Relaxed structures: I4/mcm Nb5Si3(101) on P3121 AlPO4(10-10)

2 cells of Nb5Si3(101) on 2 of AlPO4(10-10), with [010] along [1-210]; the film is strained by −2.5% and −3.1% in the plane and +2.9% along its normal. The learned potential PET-MAD placed the film on the substrate, for up to three pairs of terminations. DFT then relaxed up to 6 Å on each side of the interface, with the rest of the substrate held and the rest of the film rigid, and the same atoms of each slab alone.

The interface (30 Al, 60 Nb, 120 O, 30 P and 36 Si atoms), relaxed in r2SCAN+rVV10:
276
Lattice="9.7838 0 0 0 10.8831 0 0 0 50.4" pbc="T T F"
O 4.5 2.461 6.61
O 9.392 2.461 6.61
O 2.451 1.32 7.647
O 7.343 1.32 7.647
P 3.928 1.812 7.775
P 8.82 1.812 7.775
O 4.664 0.504 8.282
O 9.556 0.504 8.282
Al 1.43 0.247 8.45
Al 6.322 0.247 8.45
O 3.707 8.447 8.985
O 8.599 8.447 8.985
O 3.943 2.711 9.079
O 8.835 2.711 9.079
O 1.906 10.123 9.711
O 6.798 10.123 9.711
P 2.846 8.904 10.07
P 7.738 8.904 10.07
Al 3.436 2.731 10.674
Al 8.328 2.731 10.674
O 1.879 7.85 10.656
O 6.77 7.85 10.656
O 1.774 2.127 10.846
O 6.666 2.127 10.846
O 3.637 9.487 11.314
O 8.529 9.487 11.314
O 3.629 4.21 11.498
O 8.521 4.21 11.498
O 4.44 1.387 11.795
O 9.332 1.387 11.795
O 4.465 6.528 11.9
O 9.356 6.528 11.9
P 1.083 1.711 12.146
P 5.975 1.711 12.146
Al 1.153 7.257 12.077
Al 6.044 7.257 12.077
P 3.583 5.421 12.448
P 8.475 5.421 12.448
Al 3.459 10.724 12.453
Al 8.351 10.724 12.453
O 2.152 5.903 12.636
O 7.044 5.903 12.636
O 1.815 0.494 12.703
O 6.707 0.494 12.703
O 1.104 2.861 13.132
O 5.995 2.861 13.132
O 1.078 8.542 13.293
O 5.97 8.542 13.293
O 4.102 4.93 13.803
O 8.993 4.93 13.803
O 4.196 10.214 13.94
O 9.088 10.214 13.94
Al 0.189 3.628 14.421
Al 5.081 3.628 14.421
P 0.192 9.069 14.421
P 5.083 9.069 14.421
O 4.196 7.925 14.903
O 9.088 7.925 14.903
O 4.102 2.325 15.039
O 8.993 2.325 15.039
O 1.083 9.581 15.546
O 5.975 9.581 15.546
O 1.154 4.297 15.696
O 6.046 4.297 15.696
O 2.153 1.303 16.164
O 7.045 1.303 16.164
O 1.988 6.586 16.177
O 6.88 6.586 16.177
P 3.573 1.814 16.373
P 8.465 1.814 16.373
Al 3.575 7.255 16.376
Al 8.466 7.255 16.376
Al 1.129 0 16.703
Al 6.021 0 16.703
P 1.127 5.442 16.705
P 6.019 5.442 16.705
O 4.434 0.669 16.901
O 9.326 0.669 16.901
O 4.599 5.953 16.915
O 9.491 5.953 16.915
O 3.6 2.959 17.383
O 8.492 2.959 17.383
O 3.529 8.558 17.533
O 8.421 8.558 17.533
O 1.656 4.93 18.04
O 6.548 4.93 18.04
O 1.75 10.214 18.176
O 6.642 10.214 18.176
Al 2.635 3.628 18.658
Al 7.526 3.628 18.658
P 2.638 9.069 18.658
P 7.529 9.069 18.658
O 1.75 7.925 19.139
O 6.642 7.925 19.139
O 1.656 2.325 19.275
O 6.548 2.325 19.275
O 3.529 9.581 19.783
O 8.421 9.581 19.783
O 3.6 4.297 19.932
O 8.492 4.297 19.932
O 4.599 1.303 20.4
O 9.491 1.303 20.4
O 4.434 6.586 20.414
O 9.326 6.586 20.414
P 1.127 1.814 20.61
P 6.019 1.814 20.61
Al 1.129 7.255 20.612
Al 6.021 7.255 20.612
Al 3.575 0 20.939
Al 8.466 0 20.939
P 3.573 5.442 20.942
P 8.465 5.442 20.942
O 1.988 0.669 21.138
O 6.88 0.669 21.138
O 2.153 5.953 21.151
O 7.045 5.953 21.151
O 1.154 2.959 21.619
O 6.046 2.959 21.619
O 1.083 8.558 21.769
O 5.975 8.558 21.769
O 4.102 4.93 22.276
O 8.993 4.93 22.276
O 4.196 10.214 22.413
O 9.088 10.214 22.413
Al 0.189 3.628 22.894
Al 5.081 3.628 22.894
P 0.192 9.069 22.894
P 5.083 9.069 22.894
O 4.196 7.925 23.376
O 9.088 7.925 23.376
O 4.102 2.325 23.512
O 8.993 2.325 23.512
O 1.256 4.422 23.999
O 1.062 9.582 24.038
O 5.968 9.593 24.032
O 6.04 4.314 24.16
O 6.711 6.731 24.317
O 1.872 6.837 24.425
O 2.176 1.258 24.581
O 7.071 1.295 24.797
P 3.584 1.776 24.838
Al 8.303 7.373 24.825
P 8.49 1.843 24.893
Al 3.479 7.464 24.902
P 1.181 5.594 24.961
P 6.042 5.562 25.024
O 9.406 5.855 25.215
Al 1.153 10.881 25.221
O 4.498 5.886 25.331
Al 6.058 10.801 25.344
O 4.472 0.676 25.395
O 9.382 0.739 25.428
O 3.541 2.959 25.798
O 8.564 3.068 25.828
O 1.887 5.182 26.237
O 3.471 8.547 26.225
O 6.832 5.252 26.285
O 8.146 8.191 26.288
Al 3.511 4.557 26.38
Al 8.48 4.674 26.427
O 1.791 10.311 26.685
O 6.587 10.022 26.779
P 2.525 9.142 27.364
P 7.277 8.804 27.49
O 4.48 4.623 27.739
O 9.427 5.158 27.734
O 1.53 8.043 27.73
O 6.19 7.752 27.854
O 3.268 9.633 28.582
O 8.125 9.123 28.663
O 2.712 5.98 28.806
P 3.871 5.037 29.115
P 9.09 5.464 29.209
O 7.577 5.732 29.264
Al 1.777 7.376 29.421
Al 6.25 7.079 29.567
O 3.361 3.747 29.718
O 0.134 6.649 29.699
O 5.011 5.792 29.78
O 9.36 4.197 30
Nb 2.664 9.67 30.76
Nb 7.382 4.097 31.132
Nb 3.008 2.845 31.537
Nb 7.886 8.265 31.497
Si 0.35 9.479 31.939
Si 8.426 1.966 32.03
Nb 0.398 3.816 32.046
Si 3.475 7.49 31.975
Nb 5.268 9.296 32.012
Nb 0.9 6.969 32.109
Nb 5.887 1.524 32.178
Si 5.155 3.956 32.291
Nb 1.031 1.006 32.495
Nb 5.836 6.418 32.498
Si 3.573 0.475 32.638
Si 8.389 5.98 32.756
Nb 7.959 10.566 33.039
Nb 3.006 5.19 33.119
Nb 2.428 9.247 33.718
Nb 7.327 3.817 33.827
Si 1.895 3.06 34.136
Si 6.802 8.484 34.06
Nb 9.385 8.021 34.308
Nb 4.447 2.549 34.432
Nb 0.274 5.015 34.503
Nb 5.162 10.426 34.487
Si 0.304 10.462 34.541
Si 5.164 5.018 34.589
Nb 4.462 7.517 34.745
Nb 9.353 2.055 34.76
Si 6.8 1.508 34.937
Si 1.909 7.002 34.973
Nb 2.444 0.798 35.365
Nb 7.326 6.274 35.384
Nb 7.936 10.297 36.034
Nb 3.029 4.882 36.074
Si 8.483 4.134 36.448
Si 3.588 9.567 36.433
Nb 5.939 3.617 36.675
Nb 1.047 9.059 36.675
Si 0.295 0.652 36.864
Nb 5.219 0.65 36.865
Nb 0.327 6.092 36.865
Si 5.187 6.093 36.864
Nb 1.048 3.126 37.055
Nb 5.94 8.568 37.055
Si 3.589 2.63 37.283
Si 8.481 8.072 37.283
Nb 7.943 1.881 37.696
Nb 3.051 7.323 37.696
Nb 2.449 0.516 38.356
Nb 7.341 5.957 38.356
Si 1.911 5.212 38.768
Si 6.803 10.654 38.768
Nb 4.449 4.71 38.992
Nb 9.341 10.151 38.992
Si 0.31 1.743 39.157
Nb 5.174 1.744 39.186
Nb 0.282 7.186 39.186
Si 5.202 7.185 39.157
Nb 9.34 4.206 39.354
Nb 4.448 9.648 39.354
Si 6.806 3.719 39.581
Si 1.914 9.161 39.581
Nb 2.464 2.946 39.975
Nb 7.356 8.388 39.975
Nb 7.95 1.612 40.653
Nb 3.058 7.054 40.653
Si 3.596 0.812 41.063
Si 8.488 6.253 41.063
Nb 1.057 0.365 41.249
Nb 5.949 5.806 41.249
Si 0.308 2.844 41.472
Nb 5.229 2.835 41.503
Nb 0.337 8.277 41.503
Si 5.199 8.285 41.472
Nb 1.071 5.299 41.621
Nb 5.963 10.74 41.621
Si 3.611 4.777 41.791
Si 8.503 10.219 41.791
Nb 7.916 4.013 42.373
Nb 3.024 9.454 42.373
Nb 2.531 2.687 42.924
Nb 7.423 8.129 42.924
Nb 9.289 1.345 43.428
Si 6.774 1.865 43.408
Nb 4.397 6.787 43.428
Si 1.882 7.306 43.408
Nb 4.386 0.854 43.728
Nb 9.278 6.295 43.728
Si 0.342 3.829 43.791
Nb 5.09 3.892 43.827
Nb 0.198 9.333 43.827
Si 5.234 9.271 43.791
Si 1.838 0.385 43.922
Si 6.73 5.826 43.922

The strained slab of I4/mcm Nb5Si3(101) alone (60 Nb and 36 Si atoms), relaxed in r2SCAN+rVV10:
96
Lattice="9.7838 0 0 0 10.8831 0 0 0 25.92" pbc="T T F"
Nb 7.376 4.282 6.525
Nb 2.484 9.724 6.525
Nb 2.848 2.81 7.016
Nb 7.74 8.252 7.016
Si 8.36 2.043 7.309
Si 3.467 7.484 7.309
Si 5.071 4.004 7.455
Si 0.179 9.446 7.455
Nb 5.809 1.53 7.584
Nb 0.328 3.915 7.559
Nb 0.917 6.972 7.584
Nb 5.22 9.356 7.559
Nb 0.923 1.022 7.967
Nb 5.815 6.464 7.967
Si 3.483 0.571 8.186
Si 8.374 6.013 8.186
Nb 2.97 5.199 8.506
Nb 7.862 10.64 8.506
Nb 7.232 3.861 9.175
Nb 2.34 9.302 9.175
Si 1.831 3.083 9.569
Si 6.722 8.524 9.569
Nb 4.388 2.619 9.794
Nb 9.28 8.061 9.794
Nb 0.2 5.032 9.96
Si 5.106 5.061 10.01
Si 0.214 10.502 10.01
Nb 5.092 10.474 9.96
Nb 9.264 2.099 10.2
Nb 4.372 7.541 10.2
Si 6.717 1.577 10.382
Si 1.825 7.018 10.382
Nb 2.366 0.855 10.84
Nb 7.258 6.297 10.84
Nb 2.957 4.91 11.493
Nb 7.849 10.352 11.493
Si 8.401 4.167 11.892
Si 3.51 9.608 11.892
Nb 5.861 3.657 12.12
Nb 0.97 9.098 12.12
Si 0.218 0.691 12.309
Nb 5.142 0.69 12.309
Nb 0.25 6.131 12.309
Si 5.11 6.133 12.309
Nb 0.971 3.166 12.499
Nb 5.862 8.607 12.499
Si 3.512 2.67 12.728
Si 8.404 8.111 12.728
Nb 7.865 1.921 13.14
Nb 2.973 7.362 13.14
Nb 2.372 0.555 13.801
Nb 7.264 5.997 13.801
Si 1.833 5.252 14.213
Si 6.725 10.693 14.213
Nb 4.371 4.749 14.436
Nb 9.263 10.191 14.436
Si 0.232 1.783 14.602
Nb 5.096 1.783 14.631
Nb 0.204 7.225 14.631
Si 5.124 7.224 14.602
Nb 9.263 4.246 14.798
Nb 4.371 9.687 14.798
Si 6.728 3.759 15.026
Si 1.836 9.2 15.026
Nb 2.387 2.986 15.419
Nb 7.279 8.427 15.419
Nb 7.873 1.652 16.098
Nb 2.981 7.093 16.098
Si 3.519 0.851 16.508
Si 8.411 6.293 16.508
Nb 0.98 0.404 16.694
Nb 5.872 5.846 16.694
Si 0.23 2.883 16.917
Nb 5.151 2.874 16.948
Nb 0.259 8.316 16.948
Si 5.122 8.325 16.917
Nb 0.994 5.338 17.066
Nb 5.886 10.78 17.066
Si 3.534 4.816 17.235
Si 8.425 10.258 17.235
Nb 7.839 4.052 17.817
Nb 2.947 9.494 17.817
Nb 2.454 2.727 18.369
Nb 7.346 8.168 18.369
Nb 9.211 1.384 18.872
Si 6.697 1.904 18.853
Nb 4.319 6.826 18.872
Si 1.805 7.346 18.853
Nb 4.309 0.893 19.173
Si 0.265 3.869 19.235
Nb 9.2 6.335 19.173
Si 5.157 9.31 19.235
Nb 5.013 3.931 19.272
Nb 0.121 9.373 19.272
Si 1.761 0.424 19.367
Si 6.653 5.866 19.367

The interface (30 Al, 60 Nb, 120 O, 30 P and 36 Si atoms), relaxed in r2SCAN+rVV10:
276
Lattice="9.7838 0 0 0 10.8831 0 0 0 51.2" pbc="T T F"
O 4.5 2.461 6.888
O 9.392 2.461 6.888
O 2.451 1.32 7.925
O 7.343 1.32 7.925
P 3.928 1.812 8.053
P 8.82 1.812 8.053
O 4.664 0.504 8.559
O 9.556 0.504 8.559
Al 1.43 0.247 8.728
Al 6.322 0.247 8.728
O 3.707 8.447 9.263
O 8.599 8.447 9.263
O 3.943 2.711 9.357
O 8.835 2.711 9.357
O 1.906 10.123 9.988
O 6.798 10.123 9.988
P 2.846 8.904 10.348
P 7.738 8.904 10.348
O 1.879 7.85 10.934
O 6.77 7.85 10.934
Al 3.436 2.731 10.952
Al 8.328 2.731 10.952
O 1.774 2.127 11.124
O 6.666 2.127 11.124
O 3.637 9.487 11.592
O 8.529 9.487 11.592
O 3.629 4.21 11.776
O 8.521 4.21 11.776
O 4.44 1.387 12.073
O 9.332 1.387 12.073
O 4.465 6.528 12.178
O 9.356 6.528 12.178
P 1.083 1.711 12.424
P 5.975 1.711 12.424
Al 1.153 7.257 12.355
Al 6.044 7.257 12.355
P 3.583 5.421 12.726
P 8.475 5.421 12.726
Al 3.459 10.724 12.731
Al 8.351 10.724 12.731
O 2.152 5.903 12.914
O 7.044 5.903 12.914
O 1.815 0.494 12.981
O 6.707 0.494 12.981
O 1.104 2.861 13.41
O 5.995 2.861 13.41
O 1.078 8.542 13.571
O 5.97 8.542 13.571
O 4.102 4.93 14.081
O 8.993 4.93 14.081
O 4.196 10.214 14.217
O 9.088 10.214 14.217
Al 0.189 3.628 14.699
Al 5.081 3.628 14.699
P 0.192 9.069 14.699
P 5.083 9.069 14.699
O 4.196 7.925 15.18
O 9.088 7.925 15.18
O 4.102 2.325 15.317
O 8.993 2.325 15.317
O 1.083 9.581 15.824
O 5.975 9.581 15.824
O 1.154 4.297 15.974
O 6.046 4.297 15.974
O 2.153 1.303 16.442
O 7.045 1.303 16.442
O 1.988 6.586 16.455
O 6.88 6.586 16.455
P 3.573 1.814 16.651
P 8.465 1.814 16.651
Al 3.575 7.255 16.654
Al 8.466 7.255 16.654
Al 1.129 0 16.981
Al 6.021 0 16.981
P 1.127 5.442 16.983
P 6.019 5.442 16.983
O 4.434 0.669 17.179
O 9.326 0.669 17.179
O 4.599 5.953 17.193
O 9.491 5.953 17.193
O 3.6 2.959 17.661
O 8.492 2.959 17.661
O 3.529 8.558 17.811
O 8.421 8.558 17.811
O 1.656 4.93 18.318
O 6.548 4.93 18.318
O 1.75 10.214 18.454
O 6.642 10.214 18.454
Al 2.635 3.628 18.936
Al 7.526 3.628 18.936
P 2.638 9.069 18.936
P 7.529 9.069 18.936
O 1.75 7.925 19.417
O 6.642 7.925 19.417
O 1.656 2.325 19.553
O 6.548 2.325 19.553
O 3.529 9.581 20.061
O 8.421 9.581 20.061
O 3.6 4.297 20.21
O 8.492 4.297 20.21
O 4.599 1.303 20.678
O 9.491 1.303 20.678
O 4.434 6.586 20.692
O 9.326 6.586 20.692
P 1.127 1.814 20.888
P 6.019 1.814 20.888
Al 1.129 7.255 20.89
Al 6.021 7.255 20.89
Al 3.575 0 21.217
Al 8.466 0 21.217
P 3.573 5.442 21.22
P 8.465 5.442 21.22
O 1.988 0.669 21.416
O 6.88 0.669 21.416
O 2.153 5.953 21.429
O 7.045 5.953 21.429
O 1.154 2.959 21.897
O 6.046 2.959 21.897
O 1.083 8.558 22.047
O 5.975 8.558 22.047
O 4.102 4.93 22.554
O 8.993 4.93 22.554
O 4.196 10.214 22.691
O 9.088 10.214 22.691
Al 0.189 3.628 23.172
Al 5.081 3.628 23.172
P 0.192 9.069 23.172
P 5.083 9.069 23.172
O 4.196 7.925 23.654
O 9.088 7.925 23.654
O 4.102 2.325 23.79
O 8.993 2.325 23.79
O 1.085 9.598 24.3
O 5.95 9.587 24.328
O 1.159 4.353 24.402
O 6.04 4.416 24.375
O 1.805 6.756 24.703
O 7.08 1.287 24.914
O 6.677 6.779 24.87
O 2.192 1.346 24.988
P 8.501 1.784 25.131
Al 3.422 7.394 25.149
Al 8.335 7.377 25.097
P 3.616 1.848 25.17
P 1.109 5.555 25.324
P 5.965 5.534 25.398
O 9.323 5.838 25.6
Al 1.214 10.86 25.552
Al 6.084 10.869 25.551
O 4.517 0.746 25.712
O 9.392 0.678 25.66
O 4.428 5.824 25.722
O 8.521 2.966 26.105
O 3.672 3.064 26.116
O 8.501 8.63 26.221
O 3.333 8.381 26.507
O 1.794 5.196 26.622
Al 8.355 4.538 26.722
O 6.678 5.056 26.651
Al 3.401 4.556 26.928
O 1.986 10.37 26.991
O 6.907 10.361 26.989
P 7.766 9.18 27.489
P 2.538 9.084 27.706
O 6.834 8.076 27.949
O 1.305 8.215 28.012
O 9.154 4.729 28.166
O 4.804 6.63 28.528
O 8.782 9.545 28.535
O 3.554 4.532 28.618
O 3.398 9.35 28.882
O 7.211 5.736 29.376
Al 6.241 7.272 29.409
P 8.707 5.459 29.47
P 3.93 5.79 29.471
O 9.456 6.764 29.518
Al 0.24 8.481 29.482
O 2.729 6.545 29.958
O 9.008 4.406 30.535
O 4.839 5.304 30.625
Nb 2.749 8.107 31.491
Nb 7.774 2.802 31.657
Si 7.26 8.764 31.952
Nb 5.517 6.93 32.085
Nb 0.537 1.532 32.194
Si 5.655 1.456 32.18
Si 2.325 3.352 32.172
Nb 0.086 9.343 32.219
Nb 4.941 3.936 32.282
Si 0.697 6.891 32.314
Nb 9.781 4.44 32.604
Nb 4.905 9.853 32.554
Si 2.381 10.345 32.768
Si 7.242 4.887 32.995
Nb 7.749 0.214 33.102
Nb 2.795 5.68 33.2
Nb 3.493 1.591 33.722
Nb 8.36 7.071 33.762
Si 3.943 7.851 34.028
Si 8.859 2.382 34.184
Nb 0.737 0.438 34.543
Nb 6.334 2.836 34.497
Nb 1.439 8.321 34.511
Si 5.618 0.401 34.61
Nb 5.566 5.891 34.574
Si 0.698 5.867 34.669
Nb 1.438 3.356 34.837
Nb 6.302 8.794 34.77
Si 3.995 3.841 35.043
Si 8.872 9.318 35.03
Nb 3.472 10.051 35.447
Nb 8.355 4.617 35.498
Nb 7.756 0.546 36.117
Nb 2.865 5.997 36.108
Si 2.32 1.299 36.484
Si 7.196 6.754 36.482
Nb 4.853 1.783 36.773
Nb 9.733 7.241 36.784
Si 0.728 4.776 36.948
Nb 5.571 4.78 36.926
Nb 0.678 10.225 36.919
Si 5.613 10.205 36.924
Nb 9.752 2.301 37.121
Nb 4.86 7.743 37.121
Si 7.21 2.797 37.349
Si 2.318 8.239 37.349
Nb 2.857 3.546 37.762
Nb 7.748 8.988 37.762
Nb 8.35 4.912 38.422
Nb 3.458 10.353 38.422
Si 8.889 0.215 38.834
Si 3.997 5.657 38.834
Nb 6.347 0.711 39.061
Nb 1.455 6.153 39.061
Si 0.701 3.677 39.251
Nb 5.629 3.679 39.252
Nb 0.737 9.121 39.252
Si 5.593 9.119 39.251
Nb 1.464 1.215 39.413
Nb 6.356 6.657 39.413
Si 3.996 1.711 39.668
Si 8.887 7.153 39.668
Nb 8.332 2.465 40.044
Nb 3.44 7.906 40.044
Nb 2.851 3.836 40.71
Nb 7.743 9.277 40.71
Si 7.205 4.606 41.122
Si 2.313 10.048 41.122
Nb 9.748 5.092 41.331
Nb 4.856 10.533 41.331
Si 0.714 2.598 41.513
Si 5.606 8.04 41.513
Nb 5.582 2.588 41.603
Nb 0.69 8.029 41.603
Nb 9.739 0.159 41.697
Nb 4.847 5.601 41.697
Si 7.2 0.63 41.973
Si 2.309 6.072 41.973
Nb 2.831 1.41 42.438
Nb 7.723 6.851 42.438
Nb 8.351 2.75 42.988
Nb 3.459 8.192 42.988
Si 3.989 3.535 43.45
Si 8.881 8.977 43.45
Nb 1.462 4.057 43.535
Nb 6.354 9.499 43.535
Nb 6.332 4.553 43.829
Nb 1.44 9.995 43.829
Nb 5.761 1.486 43.995
Si 0.712 1.583 43.985
Si 8.906 5.067 44.012
Nb 0.869 6.928 43.995
Si 5.604 7.025 43.985
Si 4.014 10.508 44.012
Nb 8.297 0.391 44.468
Nb 3.406 5.832 44.468

The strained slab of I4/mcm Nb5Si3(101) alone (60 Nb and 36 Si atoms), relaxed in r2SCAN+rVV10:
96
Lattice="9.7838 0 0 0 10.8831 0 0 0 25.92" pbc="T T F"
Nb 7.719 2.746 6.565
Nb 2.827 8.187 6.566
Si 2.258 3.499 7.007
Si 7.15 8.94 7.007
Si 5.503 1.554 7.065
Nb 0.456 1.691 7.061
Si 0.611 6.996 7.065
Nb 5.348 7.133 7.06
Nb 4.839 4.03 7.165
Nb 9.731 9.471 7.165
Nb 9.709 4.513 7.504
Nb 4.817 9.955 7.504
Si 7.159 5.034 7.599
Si 2.267 10.476 7.599
Nb 7.655 0.382 8.027
Nb 2.763 5.823 8.027
Nb 3.389 1.708 8.599
Nb 8.281 7.149 8.599
Si 8.794 2.478 9.103
Si 3.902 7.92 9.103
Nb 6.252 2.972 9.317
Nb 1.36 8.414 9.317
Nb 0.659 0.529 9.415
Nb 5.551 5.97 9.415
Si 5.519 0.538 9.513
Si 0.627 5.98 9.513
Nb 1.361 3.479 9.691
Nb 6.253 8.921 9.691
Si 3.913 3.975 9.891
Si 8.805 9.417 9.891
Nb 8.269 4.741 10.33
Nb 3.377 10.183 10.33
Nb 7.673 0.651 10.998
Nb 2.781 6.092 10.998
Si 2.221 1.417 11.366
Si 7.113 6.858 11.366
Nb 4.752 1.907 11.639
Nb 9.644 7.348 11.639
Si 0.625 4.888 11.804
Nb 5.477 4.896 11.792
Nb 0.586 10.337 11.792
Si 5.517 10.329 11.804
Nb 9.657 2.414 11.988
Nb 4.765 7.856 11.988
Si 7.115 2.911 12.217
Si 2.223 8.352 12.217
Nb 2.762 3.659 12.629
Nb 7.653 9.101 12.629
Nb 8.255 5.025 13.29
Nb 3.363 10.466 13.29
Si 8.794 0.328 13.702
Si 3.902 5.77 13.702
Nb 6.252 0.824 13.928
Nb 1.36 6.266 13.928
Si 0.606 3.79 14.118
Nb 5.534 3.792 14.119
Nb 0.642 9.234 14.119
Si 5.498 9.232 14.118
Nb 1.369 1.328 14.281
Nb 6.261 6.77 14.281
Si 3.901 1.824 14.535
Si 8.793 7.266 14.535
Nb 8.237 2.578 14.911
Nb 3.345 8.019 14.911
Nb 2.756 3.949 15.578
Nb 7.648 9.39 15.578
Si 7.109 4.719 15.989
Si 2.218 10.161 15.989
Nb 9.653 5.205 16.199
Nb 4.761 10.646 16.199
Si 0.619 2.711 16.381
Si 5.511 8.153 16.381
Nb 5.487 2.701 16.47
Nb 0.595 8.142 16.47
Nb 9.644 0.272 16.564
Nb 4.752 5.714 16.564
Si 7.106 0.743 16.84
Si 2.214 6.185 16.84
Nb 2.736 1.523 17.305
Nb 7.628 6.964 17.305
Nb 8.255 2.863 17.855
Nb 3.364 8.305 17.855
Si 3.894 3.649 18.317
Si 8.786 9.09 18.317
Nb 1.367 4.17 18.403
Nb 6.259 9.612 18.403
Nb 6.237 4.667 18.697
Nb 1.345 10.108 18.697
Nb 5.666 1.599 18.862
Si 0.617 1.696 18.852
Si 8.811 5.18 18.88
Nb 0.774 7.041 18.862
Si 5.509 7.138 18.852
Si 3.919 10.622 18.88
Nb 8.203 0.504 19.335
Nb 3.311 5.945 19.335
